Relaxed point defects in Cu2SiSe3 (Cc)

Each is one defect in a periodic cell, named by the atoms that it adds and removes. Nearby atoms may have rearranged, and its site needn't be the most stable one. Unless it was free, the lattice is the bulk crystal's, which may come from another functional.

One Se vacancy (Cu16Se23Si8, charge -2), loosely relaxed in r2SCAN:
47
Lattice="-5.4089 5.8645 6.3741 -5.4089 -5.8645 6.3741 7.9401 5.8645 6.2824" pbc="T T T"
Cu -0.44 -0.285 0.606
Se -0.985 -0.912 3.093
Cu -2.018 1.028 4.048
Cu 1.199 2.862 4.001
Se -2.092 5.038 6.236
Se 4.654 4.949 6.306
Se 1.217 2.874 6.394
Se -2.077 0.989 6.455
Se -5.471 3.224 6.465
Si -4.038 -4.691 6.791
Cu -3.1 -1.076 7.082
Si 0.125 0.998 7.065
Cu -3.151 3.05 7.079
Cu 0.159 4.885 7.149
Cu 3.518 2.953 7.17
Se -6.431 0.931 9.433
Se -3.187 6.812 9.361
Se -6.445 -2.862 9.483
Se -3.129 3.034 9.547
Se 3.544 6.743 9.523
Se -3.085 -0.997 9.584
Se 0.279 0.905 9.556
Se 3.465 2.855 9.583
Se 0.24 4.859 9.591
Si -0.925 -1.017 10.247
Si -4.235 4.924 10.199
Si -7.526 -1.002 10.285
Cu -7.521 2.955 10.293
Si 2.409 4.743 10.299
Cu -0.892 6.866 10.298
Cu -4.154 1.011 10.35
Cu -0.882 2.893 10.411
Cu 2.515 8.788 10.369
Cu 2.608 0.913 11.044
Se 2.469 4.64 12.648
Se -4.153 4.906 12.645
Se -7.64 2.728 12.697
Se -0.813 6.872 12.705
Se -4.118 1 12.786
Se -0.674 2.749 12.822
Cu 1.857 2.301 13.199
Si 1.503 6.974 13.185
Si -1.945 0.97 13.452
Cu -5.345 2.948 13.508
Cu -1.719 4.831 13.536
Se -5.207 3.005 15.913
Se -1.804 4.945 15.96

One Se vacancy (Cu16Se23Si8, charge -1, atomic moments summing to 0.6 μB), loosely relaxed in r2SCAN:
47
Lattice="-5.4089 5.8645 6.3741 -5.4089 -5.8645 6.3741 7.9401 5.8645 6.2824" pbc="T T T"
Cu -0.453 -0.341 0.619
Se -0.97 -0.942 3.058
Cu -2.001 1.002 4.002
Cu 1.2 2.864 4.004
Se -2.115 5.007 6.237
Se 4.681 4.963 6.28
Se -2.038 0.981 6.411
Se 1.237 2.886 6.397
Cu -3.09 -1.052 7.101
Si 0.145 1.001 7.058
Cu -3.136 3.003 7.106
Cu 0.155 4.889 7.147
Cu 3.536 2.98 7.179
Se -3.173 6.818 9.369
Se -6.443 -2.868 9.464
Se -6.439 0.946 9.456
Se 0.279 0.918 9.524
Se -3.114 3.026 9.548
Se 3.563 6.768 9.467
Se -3.093 -0.999 9.578
Se 3.433 2.894 9.614
Se 0.217 4.878 9.58
Si -0.925 -0.998 10.22
Si 2.39 4.821 10.246
Si -4.225 4.912 10.196
Si -7.557 -1.022 10.273
Cu -7.55 2.968 10.293
Cu -0.867 6.877 10.327
Cu 2.493 8.78 10.302
Cu -4.13 1.012 10.352
Cu -0.87 2.895 10.408
Cu 2.656 0.968 11.114
Se 2.48 4.84 12.614
Se -4.159 4.892 12.635
Se -7.675 2.732 12.704
Se -0.83 6.856 12.743
Se 2.48 8.876 12.709
Se -4.123 1.008 12.776
Se -0.659 2.775 12.814
Si -9.365 1.082 13.233
Cu 1.885 2.29 13.238
Si 1.401 6.932 13.312
Si -1.932 0.986 13.415
Cu -5.382 2.94 13.513
Cu -1.755 4.805 13.56
Se -5.225 3.007 15.91
Se -1.845 4.981 16.002

One Se vacancy (Cu16Se23Si8, charge -3, atomic moments summing to 0.6 μB), loosely relaxed in r2SCAN:
47
Lattice="-5.4089 5.8645 6.3741 -5.4089 -5.8645 6.3741 7.9401 5.8645 6.2824" pbc="T T T"
Cu -0.458 -0.239 0.544
Se -0.93 -0.864 3.091
Cu 1.164 2.861 4.008
Cu -2.024 1.04 4.059
Se -2.117 5.058 6.231
Se 4.591 4.931 6.288
Se 1.171 2.867 6.415
Se -2.131 1.005 6.46
Si -4.024 -4.707 6.752
Cu -3.121 -1.085 7.073
Si 0.079 0.988 7.064
Cu 3.485 2.941 7.134
Cu -3.177 3.08 7.103
Cu 0.134 4.885 7.161
Se -6.402 0.937 9.438
Se -6.459 -2.859 9.456
Se 0.271 0.901 9.532
Se 3.518 2.874 9.527
Se 3.536 6.739 9.522
Se -3.094 -1.017 9.574
Se -3.136 3.043 9.579
Se 0.268 4.837 9.599
Se -3.068 6.806 9.555
Si -0.936 -1.02 10.243
Cu -7.459 2.995 10.25
Si -7.506 -0.992 10.276
Si 2.438 4.712 10.299
Si -4.187 4.967 10.258
Cu -4.137 0.999 10.368
Cu -0.878 2.88 10.407
Cu -0.802 6.826 10.399
Cu 2.532 8.801 10.369
Cu 2.592 0.917 10.995
Se -7.634 2.75 12.65
Se 2.457 4.558 12.638
Se -4.183 4.876 12.691
Se 2.46 9.165 12.738
Se -4.147 1.004 12.798
Se -0.729 2.748 12.821
Se -0.755 6.872 12.774
Cu 1.831 2.236 13.023
Si 1.576 6.99 13.16
Si -1.977 0.961 13.449
Cu -5.401 2.936 13.542
Cu -1.735 4.831 13.531
Se -5.21 2.995 15.944
Se -1.784 4.949 15.947

One Cu vacancy (Cu15Se24Si8, charge -1), loosely relaxed in r2SCAN:
47
Lattice="-5.4089 5.8645 6.3741 -5.4089 -5.8645 6.3741 7.9401 5.8645 6.2824" pbc="T T T"
Se -1.018 -1 3.254
Cu 1.25 2.92 3.952
Cu -2.029 0.996 4.117
Se -2.065 4.918 6.283
Se 4.612 4.948 6.261
Se -5.436 2.863 6.422
Se 1.235 2.86 6.358
Se -5.386 -4.869 6.45
Se -2.187 -2.923 6.462
Se -2.082 0.859 6.5
Si 0.08 1.018 7.02
Cu -3.123 2.909 7.138
Cu 0.243 4.877 7.149
Cu 6.923 4.871 7.132
Cu 3.499 2.999 7.152
Se 0.256 0.927 9.449
Se 3.589 6.79 9.433
Se -3.053 -1.003 9.518
Se -6.437 0.928 9.491
Se 3.548 3.022 9.544
Se -3.098 6.783 9.457
Se -6.468 -2.874 9.593
Se -3.135 2.996 9.556
Se 0.232 4.87 9.561
Si -0.941 -1.001 10.207
Si -4.244 4.852 10.232
Si 2.401 4.866 10.211
Si -7.577 -1.012 10.251
Cu 2.552 1.001 10.33
Cu -0.857 2.879 10.326
Cu -0.796 6.868 10.348
Cu 2.48 8.745 10.302
Cu -4.089 0.946 10.359
Cu -7.506 2.876 10.451
Se -4.131 4.946 12.644
Se 2.567 4.98 12.579
Se -0.816 2.859 12.729
Se -4.135 1.022 12.766
Se -0.804 6.885 12.755
Si 1.383 6.86 13.339
Si -8.595 1.035 13.399
Si -1.953 1.013 13.396
Cu -5.301 2.989 13.498
Cu 1.486 3.021 13.468
Cu -1.821 4.872 13.511
Se -5.202 3.015 15.915
Se -1.821 4.867 15.923

One Si vacancy (Cu16Se24Si7, charge -4), loosely relaxed in r2SCAN:
47
Lattice="-5.4089 5.8645 6.3741 -5.4089 -5.8645 6.3741 7.9401 5.8645 6.2824" pbc="T T T"
Se -0.966 -1 3.256
Cu -2.016 1.003 4.01
Cu 1.222 2.81 3.968
Se 4.577 4.933 6.244
Se -2.085 5.048 6.235
Se -5.335 -4.875 6.415
Se -2.088 1.005 6.42
Se 1.24 2.848 6.385
Se -5.447 2.907 6.464
Si 0.092 1 7.027
Cu -2.964 -1.124 7.093
Cu -3.095 3.076 7.109
Cu 0.151 4.853 7.071
Cu 6.916 4.991 7.102
Cu 3.523 2.974 7.162
Se 0.252 0.917 9.436
Se -3.095 6.759 9.449
Se 3.566 6.793 9.423
Se -6.448 -2.871 9.497
Se -6.444 0.922 9.501
Se 3.599 2.991 9.538
Se 0.261 4.879 9.548
Se -3.104 -1.005 9.58
Se -3.154 3.029 9.552
Si -0.936 -1.018 10.21
Si 2.439 4.817 10.187
Si -4.174 4.978 10.247
Cu -0.868 2.884 10.278
Cu 2.477 8.767 10.34
Si -7.536 -1.079 10.383
Cu -4.13 1.006 10.385
Cu 2.53 0.99 10.387
Cu -0.885 6.837 10.364
Cu -7.421 2.926 10.544
Se 2.546 4.878 12.595
Se -0.896 2.884 12.698
Se -4.133 4.947 12.696
Se -4.184 1.049 12.812
Se -7.575 2.666 12.843
Se -0.756 6.865 12.762
Si -1.997 1.021 13.358
Cu 1.419 2.849 13.359
Si 1.441 6.856 13.382
Cu -5.394 3.078 13.472
Cu -1.831 4.902 13.552
Se -5.223 3 15.936
Se -1.781 4.855 15.934

One Si vacancy (Cu16Se24Si7, charge -2, atomic moments summing to 1.6 μB), loosely relaxed in r2SCAN:
47
Lattice="-5.4089 5.8645 6.3741 -5.4089 -5.8645 6.3741 7.9401 5.8645 6.2824" pbc="T T T"
Se -0.965 -0.976 3.235
Cu -2.007 1.013 4.021
Cu 1.225 2.828 3.992
Se -2.094 5.043 6.236
Se 4.611 4.942 6.258
Se -5.327 -4.827 6.443
Se -2.056 1.003 6.424
Se -5.427 2.871 6.424
Se 1.256 2.852 6.393
Si 0.127 0.992 7.028
Cu -2.91 -1.123 7.132
Cu -3.094 3.062 7.109
Cu 0.144 4.844 7.073
Cu 6.973 4.969 7.09
Cu 3.536 2.965 7.162
Se 3.58 6.782 9.424
Se -6.446 -2.858 9.529
Se -6.447 0.925 9.493
Se 0.235 0.925 9.454
Se -3.148 3.019 9.541
Se 3.555 2.975 9.545
Se 0.244 4.88 9.543
Se -3.104 6.781 9.455
Se -3.099 -1.004 9.589
Se 0.181 8.84 9.559
Si -0.927 -1.024 10.208
Si 2.412 4.837 10.19
Si -4.156 4.965 10.228
Cu -0.884 2.903 10.302
Cu 2.479 8.762 10.298
Si -7.553 -1.06 10.386
Cu -4.137 1.006 10.379
Cu 2.499 0.971 10.41
Cu -0.891 6.83 10.367
Cu -7.503 2.982 10.453
Se 2.562 4.915 12.597
Se -0.856 2.866 12.711
Se -4.146 4.909 12.677
Se -4.179 1.027 12.798
Se -7.594 2.695 12.756
Se -0.776 6.847 12.761
Si -1.989 1.014 13.376
Cu 1.438 2.886 13.41
Si 1.417 6.859 13.382
Cu -5.415 3.036 13.515
Cu -1.846 4.869 13.541
Se -1.799 4.867 15.932

One Si vacancy (Cu16Se24Si7, charge -3, atomic moments summing to 0.8 μB), loosely relaxed in r2SCAN:
47
Lattice="-5.4089 5.8645 6.3741 -5.4089 -5.8645 6.3741 7.9401 5.8645 6.2824" pbc="T T T"
Se -0.969 -1.011 3.255
Cu -2.011 1.001 4.007
Cu 1.24 2.814 3.971
Se -2.095 5.024 6.234
Se 4.616 4.955 6.259
Se -5.356 -4.819 6.378
Se -2.062 0.998 6.424
Se -5.441 2.884 6.44
Se 1.256 2.855 6.384
Si 0.12 1.002 7.023
Cu -2.944 -1.131 7.099
Cu -3.106 3.054 7.113
Cu 0.145 4.847 7.072
Cu 6.965 5 7.099
Cu 3.537 2.982 7.152
Se 0.251 0.93 9.439
Se 3.577 6.796 9.422
Se -6.438 -2.864 9.521
Se -6.455 0.933 9.512
Se 3.606 3.011 9.531
Se 0.253 4.88 9.546
Se -3.109 6.748 9.451
Se -3.094 -1 9.588
Se -3.154 3.019 9.55
Si -0.929 -1.01 10.212
Si 2.428 4.831 10.182
Si -4.174 4.962 10.248
Cu 2.527 0.993 10.339
Cu -0.882 2.896 10.281
Cu 2.469 8.764 10.314
Si -7.547 -1.072 10.38
Cu -4.139 1.002 10.38
Cu -0.892 6.834 10.361
Cu -7.452 2.948 10.594
Se 2.566 4.922 12.594
Se -0.862 2.867 12.694
Se -4.146 4.918 12.696
Se -4.185 1.035 12.801
Se -0.768 6.858 12.758
Se -7.638 2.624 12.87
Si -1.993 1.021 13.371
Cu 1.427 2.892 13.398
Si 1.419 6.863 13.396
Cu -5.42 3.043 13.49
Cu -1.828 4.873 13.526
Se -5.237 2.992 15.935
Se -1.786 4.852 15.916

One Si vacancy (Cu16Se24Si7, charge -1, atomic moments summing to 0.8 μB), loosely relaxed in r2SCAN:
47
Lattice="-5.4089 5.8645 6.3741 -5.4089 -5.8645 6.3741 7.9401 5.8645 6.2824" pbc="T T T"
Se -0.974 -0.982 3.227
Cu -2.011 1.013 4.018
Cu 1.23 2.836 4.003
Se -2.096 5.025 6.231
Se 4.62 4.936 6.261
Se -5.301 -4.823 6.437
Se -2.056 0.999 6.423
Se -5.426 2.878 6.415
Se 1.267 2.865 6.393
Si 0.133 0.994 7.022
Cu -2.92 -1.13 7.126
Cu -3.109 3.052 7.118
Cu 0.139 4.841 7.078
Cu 6.979 4.985 7.086
Cu 3.537 2.955 7.174
Se 3.581 6.787 9.423
Se -6.437 -2.863 9.532
Se -6.452 0.942 9.489
Se 0.245 0.933 9.454
Se -3.149 3.015 9.543
Se 0.237 4.877 9.539
Se -3.111 6.795 9.451
Se -3.101 -0.998 9.587
Se 3.564 2.973 9.559
Si -0.928 -1.017 10.207
Si 2.407 4.846 10.195
Si -4.163 4.966 10.22
Cu -0.892 2.904 10.304
Cu 2.466 8.765 10.293
Si -7.547 -1.051 10.375
Cu -4.149 1.006 10.377
Cu 2.503 0.968 10.4
Cu -0.892 6.839 10.354
Cu -7.518 3.004 10.517
Se 2.569 4.919 12.6
Se -0.836 2.865 12.708
Se -4.138 4.904 12.669
Se -0.786 6.843 12.748
Se -4.175 1.019 12.789
Se -7.612 2.668 12.803
Si -1.982 1.012 13.376
Cu 1.446 2.866 13.423
Si 1.412 6.864 13.377
Cu -5.409 3.029 13.501
Cu -1.84 4.857 13.54
Se -5.233 2.974 15.916
Se -1.802 4.864 15.93

One interstitial Se atom (Cu16Se25Si8, charge -2), loosely relaxed in r2SCAN:
49
Lattice="-5.4089 5.8645 6.3741 -5.4089 -5.8645 6.3741 7.9401 5.8645 6.2824" pbc="T T T"
Se -0.951 -1.008 3.151
Cu -1.941 0.963 4.025
Cu 1.058 3.058 4.131
Se 4.579 4.975 6.296
Se -5.348 -4.857 6.382
Se -2.155 -2.927 6.436
Se -2.001 1.011 6.41
Se 1.237 2.835 6.487
Cu 6.888 4.909 7.039
Si 0.166 0.925 7.094
Cu -3.122 -0.913 7.231
Cu 3.531 2.987 7.156
Cu 0.36 4.815 7.322
Cu -3.567 2.233 7.699
Se -2.902 4.604 7.66
Se -6.548 0.995 9.08
Se -6.47 -2.897 9.454
Se 0.24 0.956 9.513
Se 3.579 3.039 9.535
Si -4.06 4.788 9.649
Se 3.678 6.775 9.558
Se -3.23 7.067 9.623
Se -3.14 -0.931 9.669
Se 0.156 4.84 9.686
Si -7.491 -0.952 9.991
Se -3.382 2.593 10.056
Si 2.383 4.842 10.196
Cu -0.915 6.924 10.212
Cu 2.541 8.77 10.24
Si -0.943 -0.949 10.281
Cu 2.578 1.02 10.279
Cu -1.015 2.827 10.361
Cu -7.447 2.919 10.39
Cu -4.468 0.572 10.948
Se -6.584 -0.237 11.893
Se 2.507 4.977 12.545
Se -4.184 4.967 12.617
Se -0.978 6.856 12.6
Se 2.457 8.711 12.614
Se -0.791 2.909 12.771
Si 1.2 6.915 13.098
Se -4.034 1.095 13.253
Cu 1.52 2.971 13.369
Cu -1.958 4.873 13.506
Si -8.595 0.982 13.565
Si -1.842 1.084 13.557
Cu -5.327 3.146 13.601
Se -1.788 4.889 15.898
Se -5.214 3.08 15.99

One interstitial Cu atom (Cu17Se24Si8, charge +1), relaxed in r2SCAN:
49
Lattice="-5.4089 5.8645 6.3741 -5.4089 -5.8645 6.3741 7.9401 5.8645 6.2824" pbc="T T T"
Se -1.037 -0.965 3.274
Cu -2.049 1.032 4.098
Cu 1.175 2.897 4.056
Cu -0.879 2.797 5.623
Se -2.069 5.027 6.266
Se 4.646 4.992 6.254
Se -5.38 2.868 6.415
Se -5.417 -4.883 6.47
Se -2.089 0.859 6.536
Se 1.393 2.766 6.485
Si 0.147 0.925 7.113
Cu -3.051 2.994 7.132
Cu 0.26 4.772 7.138
Cu 3.762 3.047 7.24
Cu -3.237 -1.146 7.288
Se 3.578 6.804 9.431
Se 0.216 0.932 9.5
Se -6.428 0.976 9.482
Se -3.112 6.822 9.512
Se -6.531 -2.794 9.551
Se -3.137 3.028 9.551
Se 3.525 3.008 9.579
Se 0.226 4.875 9.561
Se -3.135 -0.986 9.661
Si -0.936 -1.016 10.232
Si -7.651 -0.906 10.232
Si -4.263 4.868 10.242
Si 2.403 4.881 10.179
Cu -0.873 2.908 10.339
Cu -0.794 6.863 10.347
Cu 2.473 8.753 10.304
Cu 2.508 1.011 10.356
Cu -4.129 1.051 10.403
Cu -7.536 2.909 10.367
Se 2.501 4.941 12.596
Se -0.868 2.898 12.73
Se -4.118 4.896 12.66
Se -0.772 6.889 12.748
Se -4.146 0.976 12.8
Se -7.503 2.872 12.769
Si -1.964 1.029 13.398
Cu 1.41 2.957 13.373
Si 1.405 6.903 13.358
Si -8.667 1.077 13.489
Cu -1.822 4.918 13.536
Cu 1.536 10.696 13.535
Cu -5.237 2.963 13.555
Se -5.215 3.01 15.938
Se -1.882 4.897 15.927

One interstitial Si atom (Cu16Se24Si9, charge +2), relaxed in r2SCAN:
49
Lattice="-5.4089 5.8645 6.3741 -5.4089 -5.8645 6.3741 7.9401 5.8645 6.2824" pbc="T T T"
Se -1.057 -1.031 3.281
Cu -2.086 1.004 3.883
Cu 1.192 2.832 4.001
Se -1.982 1.006 6.334
Se 4.635 4.923 6.252
Se -2.033 4.96 6.324
Se 1.301 2.863 6.383
Se -5.39 -4.86 6.467
Cu -3.15 -1.031 7.14
Si 0.219 1.01 7.077
Cu 3.599 2.93 7.107
Cu 0.274 4.855 7.134
Cu -3.192 3.039 7.175
Cu 6.928 4.894 7.17
Si -3.981 1 8.062
Se 3.561 6.76 9.376
Se 0.283 0.919 9.46
Se 3.533 2.964 9.48
Se 0.214 4.853 9.517
Se -3.07 6.788 9.501
Se -6.468 -2.84 9.605
Se -6.568 0.949 9.634
Se -3.059 3.084 9.636
Se 0.196 8.819 9.568
Se -3.05 -1.054 9.665
Si 2.394 4.809 10.09
Si -0.822 -1.026 10.246
Cu 2.491 8.725 10.223
Si -7.64 -1.025 10.304
Si -4.3 4.928 10.278
Cu -4.136 1.018 10.397
Cu 2.583 0.985 10.359
Cu -0.745 2.859 10.358
Cu -0.762 6.812 10.403
Cu -7.625 2.918 10.479
Se 2.506 4.842 12.473
Se 2.478 8.818 12.602
Se -0.828 2.881 12.724
Se -4.1 4.926 12.671
Se -4.114 1.002 12.772
Se -7.461 2.846 12.842
Se -0.66 6.842 12.779
Si -1.925 1.009 13.358
Si 1.54 6.856 13.421
Si -8.637 1.011 13.477
Cu 1.426 2.96 13.501
Cu -1.783 4.903 13.527
Cu -5.173 2.988 13.567
Se -1.851 4.854 15.918

One interstitial Si atom (Cu16Se24Si9, charge +1, atomic moments summing to 0.7 μB), relaxed in r2SCAN:
49
Lattice="-5.4089 5.8645 6.3741 -5.4089 -5.8645 6.3741 7.9401 5.8645 6.2824" pbc="T T T"
Se -1.024 -1.027 3.274
Cu -2.029 1.026 3.882
Cu 1.182 2.838 4.005
Se 4.664 4.933 6.248
Se -1.956 1.008 6.315
Se 1.316 2.851 6.383
Se -2.071 4.911 6.386
Se -5.379 -4.863 6.458
Cu 3.629 2.923 7.049
Si 0.204 1.009 7.059
Cu 0.253 4.838 7.102
Cu -3.169 -0.962 7.177
Cu -3.256 2.981 7.23
Cu 6.971 4.859 7.161
Si -4.183 0.992 8.08
Se 3.573 2.944 9.425
Se 3.592 6.736 9.36
Se 0.271 0.917 9.454
Se 0.213 4.842 9.487
Se -3.069 6.794 9.519
Se -6.461 -2.792 9.582
Se 0.2 8.818 9.565
Se -3.053 -1.051 9.696
Se -3.09 3.063 9.698
Se -6.654 1.007 9.785
Si 2.405 4.766 10.032
Cu 2.514 8.723 10.125
Si -0.834 -1.031 10.245
Cu 2.576 0.993 10.336
Si -4.273 4.919 10.308
Si -7.621 -0.988 10.364
Cu -4.259 0.994 10.409
Cu -0.766 2.861 10.353
Cu -0.754 6.803 10.389
Cu -7.658 3.016 10.58
Se 2.528 4.831 12.354
Se 2.491 8.816 12.509
Se -0.805 2.865 12.726
Se -4.076 4.935 12.694
Se -4.11 0.99 12.789
Se -0.632 6.826 12.766
Se -7.478 2.878 12.928
Si -1.913 1.003 13.361
Si 1.586 6.835 13.371
Si -8.635 1.009 13.498
Cu 1.465 2.986 13.472
Cu -1.743 4.895 13.529
Cu -5.162 2.986 13.562
Se -1.819 4.87 15.918

Se in place of one Cu atom (Cu15Se25Si8, charge +1), loosely relaxed in r2SCAN:
48
Lattice="-5.4089 5.8645 6.3741 -5.4089 -5.8645 6.3741 7.9401 5.8645 6.2824" pbc="T T T"
Se -0.996 -1.037 3.203
Cu -2.116 0.876 3.996
Se 0.735 3.436 4.44
Se -2.068 4.922 6.241
Se 4.635 4.915 6.24
Se -5.378 -4.894 6.435
Se -2.037 0.995 6.385
Se -5.403 2.837 6.395
Se 1.218 2.89 6.826
Cu -3.037 -1.044 7.062
Si 0.115 0.896 7.084
Cu -3.133 2.974 7.156
Cu 3.591 2.976 7.172
Cu 0.16 5.031 7.311
Se -2.977 -0.845 9.439
Se -6.409 0.884 9.45
Se -3.028 6.738 9.362
Se 3.548 6.779 9.42
Se -6.72 -2.91 9.502
Se 0.251 0.898 9.473
Se -3.097 3.011 9.534
Se 3.577 3.007 9.549
Se 0.227 4.861 9.677
Si -4.211 4.879 10.15
Si -7.695 -0.951 10.229
Si -0.862 -1.042 10.213
Si 2.421 4.842 10.205
Cu -4.084 1.044 10.35
Cu 2.538 1.029 10.338
Cu -7.472 2.832 10.329
Cu -0.803 6.881 10.349
Cu 2.474 8.748 10.292
Cu -0.852 2.845 10.352
Se -4.102 4.927 12.586
Se 2.564 4.932 12.595
Se -4.11 0.989 12.738
Se -7.467 2.807 12.713
Se -0.823 2.85 12.734
Se -0.792 6.863 12.741
Si 1.393 6.867 13.335
Si -8.602 0.967 13.411
Si -1.939 0.983 13.385
Cu 1.466 2.956 13.404
Cu -5.2 2.981 13.481
Cu -1.825 4.872 13.5
Cu 1.539 10.7 13.462
Se -5.187 2.977 15.879
Se -1.913 4.895 15.891

Cu in place of one Se atom (Cu17Se23Si8, charge +1), relaxed in r2SCAN:
48
Lattice="-5.4089 5.8645 6.3741 -5.4089 -5.8645 6.3741 7.9401 5.8645 6.2824" pbc="T T T"
Se -1.026 -0.915 3.268
Cu 1.239 2.978 3.93
Cu -2.097 1.069 4.044
Cu 4.688 4.841 6.203
Se 1.225 2.918 6.331
Se -2.068 4.979 6.281
Se -2.077 1.056 6.42
Si 0.123 1.038 7.028
Cu -3.075 -0.96 7.166
Cu -3.236 3.034 7.167
Cu 0.245 4.912 7.189
Cu 3.388 2.775 7.274
Se 0.231 0.931 9.402
Se -3.096 6.848 9.442
Se -3.026 -0.97 9.547
Se -6.403 0.973 9.498
Se -3.111 3.033 9.549
Se 3.62 3.11 9.547
Se 3.574 6.889 9.493
Se -6.462 -2.817 9.592
Se 0.249 4.847 9.587
Si -7.593 -0.965 10.242
Cu 2.534 1.094 10.228
Si -4.224 4.903 10.204
Si 2.428 4.955 10.197
Cu 2.416 8.827 10.25
Si -0.841 -1.062 10.274
Cu -0.74 6.9 10.28
Cu -4.046 0.992 10.389
Cu -7.451 2.941 10.393
Cu -0.841 2.863 10.389
Se -4.142 4.962 12.61
Se 2.535 4.989 12.613
Se 2.432 8.811 12.642
Se 2.499 1.08 12.652
Se -0.791 6.886 12.683
Se -4.02 0.943 12.774
Se -0.853 2.831 12.768
Se -7.507 2.885 12.77
Si -1.772 0.815 13.423
Si -8.659 1.026 13.411
Cu -5.191 2.906 13.376
Si 1.366 6.915 13.37
Cu 1.398 3.045 13.485
Cu -1.857 4.871 13.505
Cu 1.697 10.804 13.572
Se -5.182 2.981 15.75
Se -1.832 4.93 15.901

Cu in place of one Se atom (Cu17Se23Si8, charge -1), relaxed in r2SCAN:
48
Lattice="-5.4089 5.8645 6.3741 -5.4089 -5.8645 6.3741 7.9401 5.8645 6.2824" pbc="T T T"
Se -1.047 -0.956 3.31
Cu 1.207 2.92 3.949
Cu -2.111 1.038 4.071
Cu 4.676 4.912 6.209
Se -2.074 4.952 6.296
Se 1.187 2.882 6.356
Se -2.088 1.038 6.455
Cu -3.077 -1.023 7.143
Si 0.099 1.015 7.082
Cu 3.394 2.853 7.194
Cu -3.224 3.025 7.195
Cu 0.244 4.918 7.19
Cu 7.071 4.956 7.238
Se 0.214 0.854 9.435
Se -3.113 6.809 9.446
Se -3.022 -1.063 9.526
Se -6.384 0.916 9.487
Se 3.586 3.124 9.505
Se -6.497 -2.847 9.593
Se -3.135 3.004 9.585
Se 0.234 4.821 9.595
Se 3.529 6.908 9.578
Cu 2.522 1.111 10.236
Si -4.247 4.871 10.235
Si 2.411 4.959 10.207
Si -7.607 -0.992 10.252
Cu -7.493 2.853 10.336
Cu -0.765 6.869 10.299
Cu 2.367 8.856 10.317
Si -0.852 -1.243 10.357
Cu -4.037 0.907 10.362
Cu -0.825 2.814 10.378
Se -4.15 4.953 12.627
Se 2.531 4.966 12.613
Se 2.486 1.067 12.667
Se -7.5 2.828 12.717
Se -0.803 6.884 12.712
Se 2.418 8.802 12.71
Se -3.979 0.914 12.755
Se -0.888 2.843 12.77
Cu -5.153 2.883 13.328
Si -8.662 1.019 13.404
Si 1.36 6.899 13.372
Si -1.75 0.81 13.506
Cu 1.364 3.042 13.474
Cu -1.857 4.875 13.522
Se -5.18 2.905 15.692
Se -1.849 4.927 15.929

Cu in place of one Se atom (Cu17Se23Si8, charge -3), loosely relaxed in r2SCAN:
48
Lattice="-5.4089 5.8645 6.3741 -5.4089 -5.8645 6.3741 7.9401 5.8645 6.2824" pbc="T T T"
Se -0.941 -0.989 3.246
Cu 1.201 2.868 3.937
Cu -2.083 0.992 3.988
Cu 5.204 5.551 6.116
Se -1.829 4.802 6.249
Se 1.332 2.751 6.326
Se -2.14 0.934 6.378
Se -5.467 2.96 6.446
Cu 3.832 3.644 6.682
Si 0.043 1.007 7.027
Cu -3.16 2.991 7.143
Cu -2.995 -1.177 7.208
Cu 0.479 4.786 7.174
Si -3.473 6.365 7.212
Cu -5.549 5.246 7.379
Se 3.632 3.194 9.249
Se 0.156 0.871 9.332
Se -6.472 -2.89 9.471
Se -6.353 0.897 9.493
Se 3.529 6.921 9.533
Se -2.995 -1.069 9.617
Se -3.121 3.008 9.565
Se 0.299 4.832 9.594
Se -2.984 6.751 9.637
Cu 2.48 1.254 10.041
Si 2.484 4.941 10.179
Si -7.524 -1.042 10.281
Si -4.187 4.873 10.338
Cu 2.376 8.859 10.323
Cu -4.018 0.936 10.398
Cu -7.548 2.829 10.368
Cu -0.828 2.84 10.373
Cu -0.667 6.827 10.466
Si -0.881 -1.297 10.58
Se 1.647 1.099 12.281
Se 2.544 4.95 12.604
Se -4.25 4.886 12.723
Se -4.08 0.978 12.79
Se -7.817 2.535 12.751
Se -1.149 3.125 12.769
Se -0.801 7.074 12.838
Si -1.818 0.963 13.413
Cu -5.478 2.84 13.392
Cu 1.15 3.151 13.37
Si 1.4 6.929 13.368
Cu -1.959 5.143 13.675
Se -5.221 2.916 15.777
Se -1.802 4.981 16.07

Cu in place of one Se atom (Cu17Se23Si8, charge -2, atomic moments summing to 0.8 μB), loosely relaxed in r2SCAN:
48
Lattice="-5.4089 5.8645 6.3741 -5.4089 -5.8645 6.3741 7.9401 5.8645 6.2824" pbc="T T T"
Se -0.946 -0.99 3.255
Cu 1.197 2.881 3.948
Cu -2.081 0.993 3.997
Cu 5.209 5.519 6.134
Se 1.312 2.769 6.338
Se -1.858 4.819 6.258
Se -2.133 0.948 6.388
Cu 3.835 3.588 6.655
Si 0.049 0.999 7.043
Cu -2.972 -1.166 7.207
Cu -3.174 2.997 7.153
Cu 0.455 4.801 7.184
Si -3.464 6.398 7.201
Cu -5.529 5.218 7.385
Se 3.622 3.175 9.245
Se 0.151 0.868 9.358
Se -6.481 -2.877 9.493
Se -6.36 0.913 9.497
Se 3.546 6.911 9.507
Se -3.001 -1.069 9.618
Se -3.123 3.005 9.564
Se 0.29 4.836 9.596
Se -3.005 6.757 9.613
Cu 2.47 1.237 10.087
Si 2.48 4.936 10.161
Si -7.531 -1.021 10.282
Si -4.191 4.867 10.336
Cu 2.402 8.852 10.3
Cu -4.021 0.937 10.396
Cu -7.561 2.839 10.365
Cu -0.841 2.848 10.364
Cu -0.681 6.837 10.44
Si -0.894 -1.317 10.567
Se 1.645 1.096 12.341
Se 2.563 4.962 12.594
Se -7.806 2.547 12.749
Se -4.243 4.882 12.717
Se 2.472 8.817 12.705
Se -4.072 0.975 12.782
Se -1.115 3.123 12.761
Se -0.795 7.057 12.821
Si -1.816 0.969 13.396
Cu -5.476 2.83 13.396
Cu 1.172 3.17 13.389
Si 1.402 6.925 13.369
Cu -1.954 5.131 13.665
Se -5.202 2.913 15.772
Se -1.809 4.992 16.061
